Relaxed structures from a DFT study of a C dangling bond (backed by three Si) near the interface of Al2O3 on 4H-SiC(0001)

They can include metastable forms and reference structures, such as a clean host or a free molecule. Learned potentials proposed many of the starting structures, and made any amorphous part.

A reaction's end (Al50C75H5O81Si75, charge +1), relaxed in r2SCAN:
286
Lattice="11.0974 0 0 -0.4268 11.0892 0 0.2194 0.2714 24.2736" pbc="T T T"
C 8.17 0.792 0.115
C 10.33 3.06 0.21
C 7.325 3.753 0.203
C 4.279 4.444 0.174
C 6.471 6.653 0.22
C 0.402 8.152 0.196
C 5.564 9.632 0.175
C 2.739 10.584 0.158
C 0.031 0.064 0.292
C 5.232 1.563 0.299
C 3.405 7.523 0.275
C 8.652 8.899 0.265
C 2.224 2.33 0.358
C 1.284 5.224 0.369
C 9.446 5.953 0.419
H 1.704 10.833 0.483
Si 6.487 0.267 0.803
Si 8.604 2.517 0.789
Si 5.63 3.301 0.842
Si 4.728 6.193 0.768
Si 6.866 8.393 0.796
Si 0.46 1.831 0.88
Si 7.718 5.445 0.902
Si 1.697 6.991 0.877
Si 3.916 9.197 0.91
Si 8.953 10.673 0.861
Si 3.579 1.166 0.972
Si 2.635 4.055 0.996
Si 10.7 4.722 1.049
Si 9.859 7.656 0.994
Si 0.583 9.739 1.008
C 6.459 0.293 2.72
C 8.593 2.515 2.72
C 5.597 3.269 2.747
C 4.722 6.223 2.706
C 6.888 8.433 2.715
C 3.47 1.051 2.804
C 0.483 1.793 2.768
C 2.609 4.017 2.841
C 7.72 5.465 2.787
C 1.736 6.955 2.776
C 9.861 7.691 2.845
C 3.869 9.205 2.773
C 0.888 9.899 2.801
C 9.008 10.658 2.757
C 10.708 4.729 2.877
Si 1.748 0.559 3.411
Si 9.857 1.297 3.398
Si 6.885 2.026 3.368
Si 3.908 2.79 3.438
Si 8.985 4.228 3.435
Si 6.008 4.994 3.395
Si 3.038 5.749 3.421
Si 8.138 7.192 3.417
Si 5.171 7.942 3.365
Si 2.18 8.668 3.425
Si 7.298 10.156 3.385
Si 4.338 10.907 3.415
Si 0.902 3.504 3.461
Si 0.046 6.463 3.468
Si 10.254 9.42 3.456
C 1.755 0.547 5.295
C 9.863 1.295 5.293
C 6.876 2.026 5.274
C 3.896 2.772 5.314
C 0.905 3.502 5.332
C 8.998 4.24 5.318
C 6.012 4.993 5.289
C 3.036 5.736 5.309
C 0.048 6.465 5.338
C 8.147 7.205 5.304
C 5.167 7.945 5.271
C 2.181 8.68 5.307
C 10.286 9.431 5.321
C 7.301 10.157 5.281
C 4.319 10.902 5.297
Si 6.453 0.302 5.92
Si 3.464 1.043 5.93
Si 0.474 1.777 5.94
Si 8.573 2.518 5.933
Si 5.607 3.266 5.925
Si 2.614 4.006 5.943
Si 7.72 5.48 5.933
Si 4.744 6.226 5.932
Si 9.855 7.698 5.943
Si 6.869 8.437 5.928
Si 3.893 9.175 5.93
Si 0.904 9.912 5.939
Si 9 10.663 5.932
Si 10.712 4.734 5.952
Si 1.757 6.956 5.954
C 6.444 0.297 7.802
C 3.462 1.044 7.808
C 0.48 1.775 7.819
C 8.57 2.518 7.818
C 5.61 3.27 7.808
C 2.615 4.002 7.824
C 10.716 4.734 7.829
C 7.732 5.487 7.811
C 4.746 6.225 7.817
C 1.758 6.95 7.832
C 9.861 7.706 7.813
C 6.868 8.437 7.812
C 3.888 9.176 7.82
C 0.907 9.905 7.817
C 9.003 10.66 7.809
Si 8.138 0.791 8.448
Si 5.175 1.541 8.431
Si 10.283 3.001 8.444
Si 4.326 4.497 8.447
Si 8.574 8.933 8.449
Si 10.721 11.133 8.442
Si 2.191 2.276 8.452
Si 7.311 3.778 8.463
Si 1.329 5.223 8.466
Si 9.437 5.985 8.454
Si 6.457 6.71 8.465
Si 3.464 7.451 8.463
Si 0.472 8.178 8.459
Si 5.594 9.664 8.467
Si 2.61 10.414 8.458
C 8.118 0.784 10.341
C 5.175 1.554 10.301
C 10.271 2.988 10.323
C 4.327 4.49 10.34
C 9.456 6.002 10.323
C 8.571 8.94 10.324
C 10.727 11.119 10.323
C 2.198 2.281 10.36
C 7.321 3.799 10.376
C 1.329 5.207 10.367
C 6.465 6.705 10.351
C 3.455 7.445 10.359
C 0.482 8.166 10.35
C 5.584 9.657 10.372
C 2.609 10.425 10.36
Si 0.475 1.764 10.911
Si 8.554 2.506 10.905
Si 5.621 3.269 10.93
Si 8.996 10.659 10.917
Si 6.404 0.297 10.986
Si 3.488 1.067 10.964
Si 2.624 4.004 10.953
Si 10.691 4.729 10.95
Si 7.786 5.543 11.044
Si 4.762 6.221 10.957
Si 1.751 6.921 10.972
Si 9.857 7.724 10.968
Si 6.872 8.425 11.008
Si 3.876 9.167 10.966
Si 0.906 9.886 10.957
H 0.506 1.717 12.386
H 4.727 6.192 12.448
O 10.589 4.673 12.534
O 6.183 0.351 12.617
O 3.631 1.156 12.641
O 8.437 2.449 12.566
O 5.609 3.198 12.6
O 2.773 4.018 12.633
O 1.833 6.873 12.635
O 9.75 7.902 12.621
O 6.91 8.293 12.606
O 3.751 9.258 12.62
O 0.89 9.692 12.603
O 9.078 10.742 12.55
O 8.007 5.705 12.676
Al 4.252 10.835 13.483
Al 4.011 2.908 13.567
Al 8.119 7.438 13.562
Al 9.357 4.122 13.663
Al 2.016 8.492 13.675
Al 10.176 9.446 13.692
Al 9.573 1.059 13.756
Al 6.907 2.368 13.754
Al 2.556 5.436 13.926
O 10.33 2.636 14.142
O 10.495 11.136 14.412
O 7.968 1.037 14.608
O 5.144 1.955 14.638
O 7.74 3.777 14.595
O 8.705 8.924 14.617
O 2.723 10.159 14.608
O 3.938 4.406 14.726
O 2.883 7.099 14.727
O 0.478 8.759 14.772
O 2.05 1.707 14.878
Al 1.11 11.082 14.865
O 1.269 4.571 14.959
Al 0.714 2.823 15.054
O 9.762 5.25 15.052
O 5.159 10.472 15.143
O 7.623 6.836 15.242
Al 7.938 5.149 15.723
Al 6.697 11.186 15.778
Al 0.14 5.511 15.971
Al 3.831 9.625 16.068
Al 4.749 1.384 16.246
Al 8.158 8.394 16.216
Al 4.447 4.409 16.409
Al 2.851 7.172 16.484
O 10.969 2.398 16.637
O 0.985 6.899 16.638
Al 0.386 8.627 16.591
O 0.602 10.687 16.613
O 6.236 4.401 16.75
O 4.542 8.011 16.813
O 6.407 1.385 16.898
O 2.321 8.892 16.86
O 7.384 10.025 16.9
O 3.484 11.13 17.043
O 4.061 2.787 17.128
O 9.717 8.474 17.145
O 8.875 5.058 17.318
O 3.261 5.546 17.265
Al 0.241 0.945 17.55
O 0.339 4.716 17.631
Al 6.865 2.962 17.668
Al 10.037 3.575 17.743
O 7.309 7.456 17.719
Al 1.927 10.452 17.861
O 8.537 2.614 18.074
Al 5.642 7.784 18.185
O 1.845 1.113 18.386
Al 1.874 5.186 18.395
Al 8.651 6.473 18.355
Al 3.282 2.132 18.564
O 0.585 9.085 18.627
O 9.673 11.23 18.552
Al 7.134 10.32 18.678
O 5.557 9.487 18.872
Al 9.902 9.073 18.953
O 10.623 2.638 19.246
O 2.383 3.572 19.195
O 6.184 3.461 19.34
Al 9.163 1.471 19.399
O 9.827 7.246 19.414
O 2.702 10.009 19.362
O 4.599 1.204 19.484
O 5.376 6.457 19.496
O 7.376 0.816 19.568
O 8.203 9.317 19.616
Al 4.322 10.486 19.639
O 1.69 6.446 19.673
O 8.149 5.509 19.769
Al 1.784 8.421 19.821
Al 6.488 5.113 19.927
Al 1.017 2.847 20.097
Al 5.957 2.046 20.426
O 3.385 8.115 20.59
Al 9.441 6.292 20.915
Al 4.443 6.882 21.023
O 10.22 9.687 20.99
O 1.526 1.381 21.051
O 9.641 1.156 21.216
O 0.694 4.186 21.183
Al 1.514 5.822 21.415
Al 8.517 9.185 21.405
O 4.545 10.312 21.399
Al 11.178 0.261 21.495
O 1.388 9.108 21.523
O 4.461 2.591 21.592
O 3.431 5.483 21.594
O 11.031 6.858 21.729
O 8.286 7.396 21.711
O 7.226 2.345 21.786
O 6.447 5.144 21.775
O 5.724 7.873 21.852
O 9.263 4.696 22.015
Al 3.06 9.324 21.988
O 7.278 10.36 21.976
Al 3.034 1.49 22.066
Al 8.267 0.944 22.371
Al 7.671 3.963 22.507
Al -0.02 8.549 22.487
Al 5.762 9.595 22.475
Al 3.97 4.092 22.605
Al 6.885 6.782 22.562
Al 10.856 4.202 22.721
O 2.859 11.007 22.985
O 3.51 8.072 23.129
O 9.351 9.143 23.133
O 0.443 0.268 23.16
O 2.632 2.829 23.163
O 1.231 5.263 23.216
H 5.411 1.824 23.48
H 9.718 6.284 23.605

A reaction's end (Al50C75H5O81Si75, charge +1), relaxed in r2SCAN:
286
Lattice="11.0974 0 0 -0.4268 11.0892 0 0.2194 0.2714 24.2736" pbc="T T T"
C 7.281 3.71 0.204
C 4.226 4.425 0.201
C 6.457 6.633 0.233
C 0.413 8.191 0.212
C 5.57 9.611 0.191
C 0.032 0.086 0.307
C 8.153 0.78 0.318
C 5.135 1.496 0.321
C 10.299 3.062 0.253
C 3.411 7.51 0.275
C 8.654 8.891 0.276
C 2.557 10.463 0.29
C 1.266 5.222 0.397
C 9.433 5.956 0.431
C 2.154 2.322 0.452
Si 5.567 3.249 0.846
Si 4.708 6.177 0.781
Si 6.87 8.379 0.809
Si 6.428 0.239 0.853
Si 8.587 2.537 0.863
Si 7.704 5.426 0.907
Si 1.684 7.004 0.871
Si 3.899 9.196 0.912
Si 0.847 9.881 0.89
Si 9.002 10.638 0.919
Si 3.454 1.057 1.002
Si 0.413 1.823 0.952
Si 9.891 7.675 1
Si 2.597 4.042 1.062
Si 10.679 4.727 1.071
C 4.714 6.214 2.717
C 6.888 8.423 2.726
C 6.441 0.282 2.755
C 3.448 1.044 2.844
C 0.46 1.789 2.826
C 8.578 2.517 2.768
C 5.577 3.255 2.755
C 7.712 5.452 2.794
C 1.735 6.957 2.78
C 3.871 9.195 2.785
C 0.892 9.913 2.784
C 9.011 10.647 2.795
C 2.594 4.015 2.89
C 10.698 4.729 2.9
C 9.864 7.689 2.853
Si 1.733 0.543 3.444
Si 9.845 1.289 3.436
Si 6.865 2.018 3.39
Si 5.997 4.982 3.4
Si 3.029 5.752 3.439
Si 8.142 7.187 3.42
Si 5.166 7.935 3.373
Si 2.169 8.68 3.423
Si 10.286 9.419 3.446
Si 7.295 10.144 3.402
Si 4.319 10.897 3.439
Si 3.892 2.775 3.458
Si 0.885 3.501 3.496
Si 8.978 4.229 3.463
Si 0.045 6.466 3.476
C 1.746 0.543 5.327
C 9.853 1.289 5.324
C 6.867 2.02 5.294
C 3.889 2.766 5.335
C 8.994 4.237 5.341
C 6.007 4.985 5.298
C 3.033 5.735 5.327
C 8.146 7.198 5.311
C 5.165 7.938 5.282
C 2.177 8.677 5.315
C 10.289 9.425 5.326
C 7.297 10.149 5.297
C 4.312 10.895 5.319
C 0.896 3.5 5.362
C 0.047 6.461 5.35
Si 6.447 0.293 5.933
Si 3.458 1.037 5.947
Si 5.6 3.261 5.939
Si 7.715 5.477 5.943
Si 4.741 6.221 5.941
Si 9.856 7.697 5.948
Si 6.867 8.429 5.936
Si 3.888 9.167 5.939
Si 9.001 10.65 5.942
Si 0.467 1.772 5.962
Si 8.566 2.513 5.951
Si 2.61 4.003 5.958
Si 10.708 4.734 5.969
Si 1.754 6.956 5.963
Si 0.9 9.906 5.952
C 6.443 0.29 7.816
C 3.462 1.039 7.826
C 0.478 1.77 7.84
C 8.569 2.514 7.835
C 5.609 3.265 7.823
C 2.615 3.998 7.839
C 10.714 4.731 7.845
C 7.73 5.483 7.822
C 4.747 6.22 7.829
C 1.757 6.947 7.843
C 9.862 7.701 7.822
C 6.868 8.43 7.823
C 3.887 9.169 7.832
C 0.908 9.899 7.833
C 9.004 10.652 7.822
Si 5.176 1.536 8.442
Si 8.139 0.783 8.456
Si 2.191 2.271 8.464
Si 10.282 2.997 8.457
Si 7.31 3.774 8.472
Si 4.327 4.493 8.456
Si 1.329 5.22 8.474
Si 9.436 5.982 8.461
Si 6.457 6.705 8.476
Si 3.465 7.445 8.469
Si 0.473 8.174 8.469
Si 8.574 8.926 8.457
Si 5.595 9.657 8.476
Si 2.61 10.408 8.468
Si 10.721 11.127 8.453
C 5.181 1.548 10.313
C 10.274 2.984 10.338
C 4.331 4.485 10.348
C 9.459 5.998 10.329
C 8.574 8.934 10.334
C 10.729 11.114 10.333
C 8.122 0.777 10.351
C 2.202 2.275 10.372
C 7.325 3.795 10.384
C 1.334 5.202 10.375
C 6.468 6.699 10.365
C 3.459 7.439 10.366
C 0.488 8.164 10.364
C 5.588 9.65 10.383
C 2.615 10.421 10.372
Si 0.479 1.758 10.918
Si 8.556 2.5 10.909
Si 5.626 3.265 10.933
Si 9 10.652 10.923
Si 6.41 0.291 10.993
Si 3.494 1.063 10.973
Si 2.629 3.998 10.956
Si 10.697 4.728 10.954
Si 7.791 5.536 11.049
Si 4.764 6.214 10.964
Si 1.756 6.915 10.975
Si 9.862 7.719 10.97
Si 6.876 8.419 11.017
Si 3.88 9.159 10.969
Si 0.912 9.887 10.964
H 0.516 1.702 12.393
O 10.602 4.685 12.539
H 4.722 6.186 12.458
O 6.193 0.341 12.627
O 8.433 2.444 12.57
O 5.618 3.198 12.604
O 2.785 4.012 12.636
O 1.849 6.868 12.641
O 9.763 7.895 12.623
O 6.92 8.284 12.618
O 3.753 9.244 12.627
O 0.905 9.711 12.617
O 9.086 10.734 12.559
O 3.644 1.149 12.654
O 8.024 5.691 12.685
Al 4.262 10.826 13.48
Al 4.028 2.91 13.567
Al 9.355 4.134 13.649
Al 8.136 7.429 13.559
Al 9.58 1.06 13.75
Al 2.049 8.488 13.668
Al 10.19 9.44 13.687
Al 6.916 2.371 13.756
Al 2.585 5.449 13.905
O 10.336 2.642 14.111
O 10.5 11.136 14.422
O 7.983 1.043 14.618
O 5.168 1.971 14.648
O 7.749 3.777 14.598
O 8.734 8.906 14.62
O 2.749 10.158 14.611
O 3.954 4.415 14.718
O 2.922 7.108 14.72
O 0.5 8.741 14.759
Al 1.134 11.073 14.811
O 2.053 1.706 14.861
O 1.291 4.586 14.927
Al 0.728 2.843 15.002
O 9.774 5.251 15.048
O 7.624 6.832 15.243
O 5.169 10.493 15.155
Al 7.94 5.148 15.718
Al 6.712 11.191 15.781
Al 0.169 5.533 15.932
Al 3.85 9.632 16.076
Al 4.77 1.374 16.242
Al 8.175 8.368 16.203
Al 4.455 4.417 16.398
Al 2.885 7.178 16.475
O 10.98 2.426 16.585
O 1.025 6.905 16.622
Al 0.414 8.625 16.574
O 0.654 10.654 16.564
O 6.24 4.41 16.745
O 4.572 8.022 16.814
O 6.416 1.373 16.93
O 2.357 8.89 16.875
O 7.406 9.995 16.865
O 4.076 2.789 17.111
O 3.504 11.135 17.059
O 9.736 8.418 17.15
O 8.878 5.081 17.304
O 3.282 5.556 17.263
Al 0.289 0.937 17.415
O 0.351 4.747 17.589
Al 6.829 2.974 17.675
Al 10.043 3.623 17.674
O 7.307 7.465 17.736
Al 1.943 10.453 17.859
O 8.52 2.648 18.014
Al 5.633 7.789 18.208
O 1.837 1.12 18.326
Al 8.668 6.482 18.35
Al 1.873 5.218 18.376
O 9.727 11.237 18.406
Al 3.245 2.142 18.515
O 0.615 9.073 18.614
Al 7.204 10.203 18.629
O 5.575 9.511 18.895
Al 9.956 8.997 18.962
Al 9.287 1.489 19.181
O 10.632 2.713 19.167
O 2.369 3.587 19.163
O 6.079 3.534 19.336
O 9.868 7.193 19.431
O 2.689 10.074 19.391
O 7.596 0.683 19.526
O 4.58 1.258 19.502
O 5.356 6.486 19.518
O 8.265 9.244 19.604
O 8.149 5.5 19.75
O 1.696 6.466 19.676
Al 4.323 10.507 19.683
Al 1.816 8.43 19.822
Al 6.484 5.169 19.932
Al 0.995 2.877 20.067
Al 5.506 2.375 20.551
O 3.435 8.187 20.561
Al 9.435 6.231 20.925
O 9.592 1.201 21.042
O 1.416 1.388 21.008
O 10.218 9.711 20.989
Al 4.416 6.916 21.06
O 0.685 4.188 21.19
Al 7.9 0.807 21.284
Al 1.47 5.842 21.419
Al 8.545 9.112 21.423
O 4.537 10.356 21.45
Al 11.069 0.296 21.505
O 1.381 9.007 21.524
O 4.148 2.689 21.635
O 3.369 5.542 21.62
O 6.991 2.308 21.656
O 8.29 7.342 21.725
O 6.458 5.118 21.767
O 10.994 6.817 21.761
O 5.742 7.849 21.859
O 7.238 10.278 21.891
O 9.243 4.613 22.005
Al 3.025 9.365 22.023
Al 2.754 1.457 22.205
Al 7.64 3.9 22.504
Al -0.005 8.504 22.541
Al 5.722 9.552 22.514
Al 6.88 6.745 22.585
Al 3.721 4.147 22.698
Al 10.851 4.166 22.751
O 2.709 10.975 23.025
O 0.391 0.469 23.147
O 3.562 8.1 23.121
O 9.352 9.146 23.132
O 1.244 5.236 23.231
O 2.445 2.836 23.253
H 8.47 1.037 23.498
H 5.327 1.733 23.501
H 9.716 6.271 23.617

A reaction's end (Al50C75H5O81Si75, charge +1), relaxed in r2SCAN:
286
Lattice="11.0974 0 0 -0.4268 11.0892 0 0.2194 0.2714 24.2736" pbc="T T T"
C 8.177 0.776 0.113
C 5.127 1.281 0.137
C 10.317 3.063 0.212
C 7.311 3.728 0.202
C 4.265 4.427 0.165
C 6.483 6.63 0.212
C 0.432 8.19 0.195
C 5.59 9.576 0.178
C 0.056 0.074 0.282
C 3.417 7.503 0.267
C 8.674 8.893 0.255
C 2.579 10.459 0.273
C 2.203 2.331 0.36
C 1.286 5.221 0.364
C 9.462 5.963 0.414
Si 6.525 0.184 0.802
Si 8.609 2.492 0.794
Si 4.734 6.205 0.765
Si 6.897 8.368 0.79
Si 0.446 1.823 0.879
Si 5.642 3.481 0.905
Si 7.743 5.453 0.901
Si 1.693 7.001 0.86
Si 3.919 9.188 0.901
Si 0.864 9.875 0.877
Si 9.004 10.659 0.852
Si 3.441 1.056 0.98
Si 2.616 4.043 1.003
Si 10.702 4.722 1.045
Si 9.915 7.684 0.983
C 6.468 0.277 2.708
C 8.6 2.505 2.717
C 5.595 3.238 2.73
C 4.733 6.212 2.699
C 6.907 8.418 2.709
C 9.023 10.651 2.749
C 3.475 1.046 2.812
C 0.49 1.789 2.771
C 2.614 4.012 2.841
C 7.733 5.455 2.781
C 1.748 6.952 2.766
C 9.882 7.69 2.835
C 3.888 9.189 2.77
C 0.913 9.909 2.767
C 10.716 4.726 2.874
Si 1.75 0.54 3.416
Si 9.87 1.284 3.394
Si 6.905 1.999 3.36
Si 3.893 2.773 3.435
Si 8.999 4.219 3.433
Si 6.022 5.002 3.394
Si 3.041 5.748 3.416
Si 8.164 7.192 3.41
Si 5.186 7.937 3.361
Si 2.183 8.676 3.41
Si 10.299 9.424 3.418
Si 7.32 10.14 3.377
Si 4.343 10.891 3.408
Si 0.904 3.496 3.461
Si 0.059 6.463 3.46
C 1.762 0.543 5.299
C 9.871 1.288 5.289
C 6.882 2.016 5.261
C 3.903 2.765 5.307
C 0.913 3.497 5.33
C 9.008 4.231 5.313
C 6.02 4.98 5.279
C 3.045 5.73 5.303
C 0.059 6.458 5.332
C 8.16 7.196 5.297
C 5.178 7.935 5.266
C 2.189 8.674 5.299
C 10.3 9.425 5.301
C 7.311 10.148 5.272
C 4.328 10.894 5.29
Si 6.461 0.29 5.913
Si 3.471 1.034 5.926
Si 0.482 1.77 5.938
Si 8.582 2.509 5.927
Si 5.614 3.254 5.92
Si 2.621 4.001 5.939
Si 10.722 4.73 5.948
Si 7.733 5.473 5.926
Si 4.75 6.219 5.926
Si 1.765 6.953 5.947
Si 9.869 7.697 5.932
Si 6.88 8.428 5.921
Si 3.899 9.166 5.922
Si 0.911 9.904 5.933
Si 9.015 10.651 5.92
C 6.452 0.289 7.794
C 3.471 1.037 7.803
C 0.486 1.768 7.816
C 8.577 2.511 7.811
C 5.617 3.261 7.801
C 2.623 3.995 7.819
C 10.723 4.728 7.824
C 7.74 5.479 7.803
C 4.755 6.216 7.81
C 1.766 6.943 7.826
C 9.87 7.7 7.804
C 6.877 8.429 7.805
C 3.896 9.168 7.813
C 0.915 9.898 7.813
C 9.012 10.652 7.801
Si 8.146 0.782 8.441
Si 5.183 1.533 8.426
Si 2.198 2.268 8.448
Si 10.289 2.994 8.44
Si 4.334 4.489 8.442
Si 9.445 5.98 8.447
Si 8.583 8.926 8.442
Si 10.729 11.125 8.438
Si 7.319 3.77 8.457
Si 1.336 5.217 8.461
Si 6.465 6.703 8.459
Si 3.471 7.444 8.457
Si 0.48 8.171 8.454
Si 5.602 9.656 8.46
Si 2.616 10.406 8.453
C 8.124 0.777 10.334
C 5.183 1.546 10.295
C 10.277 2.982 10.319
C 4.334 4.483 10.334
C 9.462 5.996 10.316
C 6.471 6.698 10.344
C 0.488 8.159 10.346
C 8.578 8.933 10.318
C 10.733 11.112 10.319
C 2.204 2.275 10.355
C 7.328 3.792 10.369
C 1.335 5.2 10.362
C 3.462 7.438 10.353
C 5.59 9.65 10.364
C 2.616 10.418 10.356
Si 0.481 1.757 10.906
Si 8.559 2.498 10.901
Si 5.627 3.262 10.924
Si 2.63 3.998 10.949
Si 10.697 4.723 10.945
Si 9.002 10.652 10.912
Si 6.41 0.29 10.981
Si 3.494 1.061 10.96
Si 7.792 5.536 11.038
Si 4.769 6.214 10.951
Si 1.757 6.914 10.968
Si 9.862 7.718 10.965
Si 6.878 8.418 11.001
Si 3.883 9.16 10.961
Si 0.912 9.879 10.954
H 0.513 1.711 12.381
H 4.735 6.185 12.442
O 10.594 4.671 12.529
O 9.079 10.737 12.545
O 6.186 0.342 12.611
O 3.637 1.151 12.637
O 8.437 2.442 12.561
O 5.614 3.194 12.595
O 2.779 4.014 12.628
O 1.838 6.867 12.631
O 9.752 7.897 12.618
O 6.913 8.284 12.599
O 3.758 9.251 12.614
O 0.893 9.684 12.599
O 8.013 5.697 12.67
Al 4.254 10.826 13.476
Al 4.017 2.907 13.562
Al 8.12 7.432 13.56
Al 9.359 4.123 13.658
Al 2.012 8.487 13.676
Al 10.173 9.441 13.691
Al 9.572 1.056 13.751
Al 6.91 2.367 13.754
Al 2.557 5.433 13.923
O 10.33 2.634 14.132
O 10.495 11.132 14.406
O 7.968 1.033 14.606
O 5.149 1.958 14.636
O 7.742 3.775 14.592
O 8.702 8.92 14.616
O 2.72 10.151 14.601
O 3.94 4.405 14.723
O 2.881 7.096 14.726
O 0.473 8.752 14.772
O 2.048 1.704 14.875
Al 1.109 11.078 14.862
Al 0.712 2.82 15.048
O 1.27 4.567 14.955
O 9.764 5.247 15.049
O 5.156 10.47 15.137
O 7.621 6.83 15.239
Al 7.941 5.146 15.723
Al 6.693 11.183 15.776
Al 0.142 5.508 15.97
Al 3.827 9.624 16.064
Al 4.746 1.383 16.241
Al 8.151 8.39 16.216
Al 4.447 4.407 16.408
Al 2.85 7.172 16.483
O 10.961 2.398 16.628
O 0.985 6.896 16.638
Al 0.38 8.623 16.594
O 0.597 10.685 16.608
O 6.236 4.397 16.755
O 4.541 8.013 16.814
O 6.403 1.381 16.896
O 2.319 8.891 16.857
O 7.37 10.018 16.901
O 3.475 11.131 17.031
O 4.062 2.786 17.128
O 9.709 8.465 17.146
O 8.88 5.063 17.316
O 3.263 5.546 17.262
Al 0.235 0.946 17.542
O 0.342 4.712 17.629
Al 6.853 2.954 17.672
Al 10.034 3.576 17.738
O 7.3 7.451 17.718
Al 1.923 10.454 17.855
O 8.529 2.619 18.071
Al 5.635 7.783 18.19
O 1.84 1.117 18.373
Al 1.877 5.184 18.393
Al 8.651 6.479 18.352
O 9.664 11.229 18.54
Al 3.281 2.126 18.563
O 0.582 9.079 18.616
Al 7.12 10.317 18.681
O 5.545 9.482 18.892
Al 9.9 9.08 18.96
O 10.619 2.634 19.234
O 2.385 3.571 19.193
Al 9.153 1.469 19.386
O 6.173 3.455 19.351
O 9.826 7.246 19.417
O 2.688 10.018 19.362
O 4.596 1.193 19.48
O 5.365 6.453 19.499
O 7.365 0.817 19.566
O 8.192 9.31 19.61
O 1.696 6.445 19.674
Al 4.307 10.474 19.666
O 8.143 5.509 19.765
Al 1.784 8.423 19.817
Al 6.482 5.111 19.922
Al 1.014 2.841 20.084
Al 5.937 2.035 20.433
O 3.392 8.136 20.589
Al 9.439 6.288 20.91
O 1.513 1.371 21.029
Al 4.431 6.887 21.025
O 10.214 9.696 20.959
O 9.618 1.161 21.194
O 0.689 4.177 21.178
Al 1.502 5.816 21.41
Al 8.522 9.182 21.399
O 4.52 10.33 21.44
Al 11.157 0.264 21.476
O 1.373 9.074 21.514
O 4.432 2.556 21.612
O 3.425 5.478 21.596
O 11.022 6.836 21.733
O 8.289 7.393 21.711
O 7.202 2.333 21.807
O 6.45 5.136 21.773
O 5.728 7.863 21.844
O 9.257 4.684 22.016
Al 3.03 9.328 22.021
O 7.271 10.35 21.97
Al 2.974 1.444 22.102
Al 8.266 0.931 22.365
Al 7.67 3.956 22.488
Al -0.007 8.524 22.511
Al 5.758 9.575 22.474
Al 3.93 4.064 22.582
Al 6.889 6.775 22.551
Al 10.855 4.19 22.719
O 2.746 10.96 23.027
O 0.392 0.36 23.133
O 3.529 8.055 23.122
O 9.367 9.143 23.118
O 2.601 2.82 23.166
O 1.236 5.246 23.212
H 5.127 1.029 23.469
H 9.734 6.284 23.6
H 5.727 2.435 23.865
